Relaxed crystal structures

Na4SnO4 (P-1), relaxed in r2SCANh:
{"group": "P-1", "cell": {"a": 5.846, "b": 5.857, "c": 8.791, "alpha": 82.28, "beta": 71.19, "gamma": 68.51}, "sites": [["Na", "2i", 0.0192, 0.2644, 0.4364], ["Na", "2i", 0.1117, 0.7199, 0.1958], ["Na", "2i", 0.2553, 0.2429, 0.0075], ["Na", "2i", 0.4375, 0.2486, 0.5958], ["Sn", "2i", 0.3403, 0.7213, 0.7649], ["O", "2i", 0.1248, 0.5174, 0.8045], ["O", "2i", 0.2016, 0.9856, 0.6204], ["O", "2i", 0.3226, 0.479, 0.3717], ["O", "2i", 0.3503, 0.8395, 0.9574]]}
